Relaxed crystal structures

BaSrMg4N4 (P-3m1), relaxed in r2SCAN:
{"group": "P-3m1", "cell": {"a": 3.641, "c": 13.044}, "sites": [["Sr", "1a", 0, 0, 0], ["Ba", "1b", 0, 0, 0.5], ["N", "2d", "1/3", "2/3", 0.1358], ["Mg", "2d", "1/3", "2/3", 0.3052], ["N", "2d", "1/3", "2/3", 0.6521], ["Mg", "2d", "1/3", "2/3", 0.821]]}

Ba4Sr5B6N12 (P-43m), relaxed in r2SCAN:
{"group": "P-43m", "cell": {"a": 7.818}, "sites": [["Sr", "1a", 0, 0, 0], ["Ba", "4e", 0.2579, 0.2579, 0.2579], ["Sr", "4e", 0.7318, 0.7318, 0.7318], ["B", "3d", 0.5, 0, 0], ["B", "3c", 0, 0.5, 0.5], ["N", "6f", 0.3284, 0, 0], ["N", "6g", 0.171, 0.5, 0.5]]}

Cs2BaSrH6 (P21/c), relaxed in r2SCAN:
{"group": "P2_1/n", "cell": {"a": 7.099, "b": 7.076, "c": 10.014, "beta": 89.9}, "sites": [["Sr", "2a", 0, 0, 0], ["Ba", "2d", 0, 0, 0.5], ["Cs", "4e", 0.5026, 0.989, 0.2505], ["H", "4e", 0.0468, 0.008, 0.2415], ["H", "4e", 0.7396, 0.2227, 0.0245], ["H", "4e", 0.2217, 0.2616, 0.9749]]}

KLiBaSrH6 (F-43m), relaxed in r2SCAN:
{"group": "F-43m", "cell": {"a": 8.694}, "sites": [["Sr", "4a", 0, 0, 0], ["Li", "4b", 0.5, 0.5, 0.5], ["Ba", "4c", 0.25, 0.25, 0.25], ["K", "4d", 0.75, 0.75, 0.75], ["H", "24f", 0.2685, 0, 0]]}

Li14Ba8Sr9H48 (Fm-3m), relaxed in r2SCAN:
{"group": "Fm-3m", "cell": {"a": 15.811}, "sites": [["Sr", "4a", 0, 0, 0], ["Ba", "32f", 0.1314, 0.1314, 0.1314], ["Sr", "32f", 0.3818, 0.3818, 0.3818], ["Li", "24e", 0.2555, 0, 0], ["Li", "24d", 0, 0.25, 0.25], ["Li", "8c", 0.25, 0.25, 0.25], ["H", "24e", 0.1412, 0, 0], ["H", "24e", 0.3721, 0, 0], ["H", "48g", 0.1259, 0.25, 0.25], ["H", "96j", 0, 0.126, 0.2551]]}

BaSrLuH7 (C2/c), relaxed in r2SCAN:
{"group": "I2/a", "cell": {"a": 15.907, "b": 10.288, "c": 7.12, "beta": 99.82}, "sites": [["Ba", "8f", 0.3183, 0.5725, 0.2821], ["Sr", "8f", 0.1352, 0.2901, 0.0796], ["Lu", "8f", 0.94, 0.1012, 0.3021], ["H", "8f", 0.0653, 0.1272, 0.2647], ["H", "8f", 0.8684, 0.9451, 0.1185], ["H", "8f", -0.0081, 0.9176, 0.4016], ["H", "8f", 0.8428, 0.0327, 0.4404], ["H", "8f", -0.0509, 0.2857, 0.4659], ["H", "8f", 0.8255, 0.1859, 0.1566], ["H", "8f", 0.7155, 0.8389, 0.3253]]}

BaSrCaH2S2 (I4mm), relaxed in r2SCAN:
{"group": "I4mm", "cell": {"a": 4.403, "c": 16.84}, "sites": [["Ca", "2a", 0, 0, 0], ["H", "4b", 0, 0.5, 0.015], ["S", "2a", 0, 0, 0.1672], ["S", "2a", 0, 0, 0.837], ["Ba", "2a", 0, 0, 0.6397], ["Sr", "2a", 0, 0, 0.3357]]}

BaSr2Al2N4 (Pnna), relaxed in r2SCAN:
{"group": "Pnna", "cell": {"a": 5.986, "b": 10.031, "c": 9.842}, "sites": [["Ba", "4c", 0.25, 0, 0.5945], ["Sr", "8e", 0.1088, 0.3467, 0.5857], ["Al", "4c", 0.25, 0, 0.2632], ["Al", "4d", 0.1663, 0.25, 0.25], ["N", "8e", 0.3598, 0.1465, 0.3642], ["N", "8e", 0.0236, 0.0982, 0.1644]]}

CsBa2Sr2Ca2H5S4 (I4/mmm), relaxed in r2SCAN:
{"group": "I4/mmm", "cell": {"a": 4.457, "c": 37.983}, "sites": [["Cs", "2b", 0, 0, 0.5], ["H", "2a", 0, 0, 0], ["Ca", "4e", 0, 0, 0.0616], ["H", "8g", 0, 0.5, 0.0631], ["S", "4e", 0, 0, 0.1337], ["Sr", "4e", 0, 0, 0.2114], ["S", "4e", 0, 0, 0.2899], ["Ba", "4e", 0, 0, 0.3733]]}

RbBa2Sr2Ca2H5S4 (I4/mmm), relaxed in r2SCAN:
{"group": "I4/mmm", "cell": {"a": 4.444, "c": 37.752}, "sites": [["Rb", "2b", 0, 0, 0.5], ["H", "2a", 0, 0, 0], ["Ca", "4e", 0, 0, 0.0603], ["H", "8g", 0, 0.5, 0.0609], ["S", "4e", 0, 0, 0.1329], ["Sr", "4e", 0, 0, 0.2112], ["S", "4e", 0, 0, 0.2902], ["Ba", "4e", 0, 0, 0.3743]]}

CsBa2Sr4Ca2H5S6 (I4/mmm), relaxed in r2SCAN:
{"group": "I4/mmm", "cell": {"a": 4.412, "c": 50.081}, "sites": [["Cs", "2b", 0, 0, 0.5], ["H", "2a", 0, 0, 0], ["Ca", "4e", 0, 0, 0.047], ["H", "8g", 0, 0.5, 0.0481], ["S", "4e", 0, 0, 0.1017], ["Sr", "4e", 0, 0, 0.1608], ["S", "4e", 0, 0, 0.2203], ["Sr", "4e", 0, 0, 0.28], ["S", "4e", 0, 0, 0.34], ["Ba", "4e", 0, 0, 0.4036]]}

CsBa2Sr4Ca2H5S6 (I4/mmm), relaxed in r2SCAN0:
{"group": "I4/mmm", "cell": {"a": 4.405, "c": 50.055}, "sites": [["Cs", "2b", 0, 0, 0.5], ["H", "2a", 0, 0, 0], ["Ca", "4e", 0, 0, 0.047], ["H", "8g", 0, 0.5, 0.0481], ["S", "4e", 0, 0, 0.1019], ["Sr", "4e", 0, 0, 0.1609], ["S", "4e", 0, 0, 0.2203], ["Sr", "4e", 0, 0, 0.28], ["S", "4e", 0, 0, 0.3398], ["Ba", "4e", 0, 0, 0.4033]]}

RbBa2Sr2Ca2H5S4 (Ccce), relaxed in r2SCAN0:
{"group": "Ccce", "origin": 2, "cell": {"a": 6.262, "b": 37.929, "c": 6.262}, "sites": [["Rb", "4a", 0, 0.25, 0.25], ["Ba", "8f", 0, 0.1234, 0.25], ["Sr", "8f", 0, 0.5387, 0.25], ["Ca", "8f", 0, 0.6891, 0.25], ["H", "4b", 0, 0.25, 0.75], ["H", "16i", 0.2032, 0.1883, 0.0468], ["S", "8f", 0, 0.0398, 0.25], ["S", "8f", 0, 0.6169, 0.25]]}

KBa2Sr2Ca2H5S4 (Ccce), relaxed in r2SCAN:
{"group": "Ccce", "origin": 2, "cell": {"a": 6.254, "b": 37.778, "c": 6.254}, "sites": [["K", "4a", 0, 0.25, 0.25], ["Ba", "8f", 0, 0.1244, 0.25], ["Sr", "8f", 0, 0.5389, 0.25], ["Ca", "8f", 0, 0.6902, 0.25], ["H", "4b", 0, 0.25, 0.75], ["H", "16i", 0.1932, 0.1898, 0.0568], ["S", "8f", 0, 0.0401, 0.25], ["S", "8f", 0, 0.6177, 0.25]]}

RbBa2Sr2Ca2H5S4 (Ccce), relaxed in r2SCAN:
{"group": "Ccce", "origin": 2, "cell": {"a": 6.272, "b": 37.939, "c": 6.273}, "sites": [["Rb", "4a", 0, 0.25, 0.25], ["Ba", "8f", 0, 0.1237, 0.25], ["Sr", "8f", 0, 0.5387, 0.25], ["Ca", "8f", 0, 0.6891, 0.25], ["H", "4b", 0, 0.25, 0.75], ["H", "16i", 0.2038, 0.1881, 0.0461], ["S", "8f", 0, 0.0399, 0.25], ["S", "8f", 0, 0.6169, 0.25]]}

RbBa2Sr2Ca2H5S4 (C2/m), relaxed in r2SCAN:
{"group": "C2/m", "cell": {"a": 38.729, "b": 4.405, "c": 8.872, "beta": 96.51}, "sites": [["H", "2a", 0, 0, 0], ["H", "2c", 0, 0, 0.5], ["Rb", "4i", 0.499, 0, 0.249], ["Ca", "4i", 0.0601, 0, 0.0336], ["Ca", "4i", 0.0593, 0, 0.5255], ["H", "4i", 0.5611, 0, 0.0052], ["H", "4i", 0.5595, 0, 0.5581], ["H", "4i", 0.0663, 0, 0.7833], ["H", "4i", 0.0538, 0, 0.2761], ["S", "4i", 0.1318, 0, 0.0777], ["S", "4i", 0.1301, 0, 0.5466], ["Ba", "4i", 0.6203, 0, 0.8096], ["Sr", "4i", 0.6323, 0, 0.3109], ["Sr", "4i", 0.21, 0, 0.1006], ["Ba", "4i", 0.21, 0, 0.61], ["S", "4i", 0.7089, 0, 0.8648], ["S", "4i", 0.7085, 0, 0.3435]]}

RbBa2Sr2Ca2H5S4 (I4/mmm), relaxed in r2SCAN:
{"group": "I4/mmm", "cell": {"a": 4.13, "c": 43.968}, "sites": [["Rb", "2a", 0, 0, 0], ["H", "2b", 0, 0, 0.5], ["Ca", "4e", 0, 0, 0.427], ["S", "4e", 0, 0, 0.0724], ["Sr", "4e", 0, 0, 0.1392], ["S", "4e", 0, 0, 0.361], ["Ba", "4e", 0, 0, 0.2859], ["H", "4e", 0, 0, 0.197], ["H", "4d", 0, 0.5, 0.25]]}
